Relaxed point defects in Tm6C3Te2 (C2/m)

Each is one defect in a periodic cell, named by the atoms that it adds and removes. Nearby atoms may have rearranged, and its site needn't be the most stable one. Unless it was free, the lattice is the bulk crystal's, which may come from another functional.

One Te vacancy (C15Te9Tm30, net moment 6.3 μB), relaxed in r2SCAN+rVV10:
54
Lattice="0 -10.9706 0 -7.3643 16.4559 -6.9139 15.8176 -16.4559 0.0008" pbc="T T T"
C 5.311 -5.494 -6.895
C 2.135 -3.615 -6.863
C 5.294 -1.843 -6.911
C -1.038 1.867 -6.902
C -1.032 5.478 -6.877
C -1.063 9.102 -6.865
Tm 9.497 -12.802 -5.662
Tm 9.483 -9.171 -5.699
Tm 6.392 -7.326 -5.702
Tm 9.51 -5.498 -5.691
Tm 6.326 0.042 -5.723
Tm 3.185 1.837 -5.678
Tm -3.157 5.474 -5.65
Tm 3.216 -5.506 -5.629
Tm 0.009 -3.66 -5.591
Tm 6.371 -3.636 -5.633
Tm 3.187 -1.818 -5.622
Tm 0.012 0.013 -5.642
Tm -3.16 1.829 -5.635
Tm 0.017 3.652 -5.626
Tm -3.185 9.142 -5.615
Te 10.5 -14.653 -3.469
Te 7.39 -12.54 -3.456
Te 4.454 -7.428 -3.46
Te 10.327 -7.428 -3.453
Te 1.074 -1.821 -3.452
Te 1.121 1.838 -3.468
Te -2.111 3.664 -3.462
Te 4.28 -3.682 -3.443
Te -2.159 -3.648 -3.446
Tm 11.564 -16.477 -1.284
Tm 8.41 -14.607 -1.279
Tm 5.283 -12.802 -1.251
Tm 11.593 -12.789 -1.291
Tm 2.12 -10.982 -1.263
Tm 2.148 -7.314 -1.298
Tm -1.049 -5.472 -1.271
Tm 2.122 -3.656 -1.279
Tm -1.055 -1.833 -1.288
Tm -1.046 1.825 -1.322
Tm 11.596 -20.104 -1.234
Tm 8.454 -10.929 -1.19
Tm 5.297 -9.171 -1.213
Tm 8.388 -7.326 -1.211
Tm 5.27 -5.498 -1.222
C 9.469 -16.464 -0.017
C 12.645 -14.586 -0.05
C 3.164 -12.839 0
C 9.487 -12.813 -0.002
C 3.164 -9.11 0
C 0.026 -7.354 -0.048
C 3.164 -5.493 0
C 0 -3.619 -0.011
C -0.006 -0.007 -0.037
